Relaxed crystal structures

Tl3SbS4 (P-1), relaxed in PBE:
{"group": "P-1", "cell": {"a": 6.455, "b": 6.807, "c": 12.197, "alpha": 95.1, "beta": 98.11, "gamma": 106.25}, "sites": [["Tl", "2i", 0.0338, 0.067, 0.2926], ["Tl", "2i", 0.2821, 0.7498, 0.0281], ["Tl", "2i", 0.3025, 0.7418, 0.4723], ["Sb", "2i", 0.4113, 0.4962, 0.7478], ["S", "2i", 0.2212, 0.5157, 0.2313], ["S", "2i", 0.2261, 0.3249, 0.5664], ["S", "2i", 0.2515, 0.3172, 0.8877], ["S", "2i", 0.4167, 0.8453, 0.7642]]}
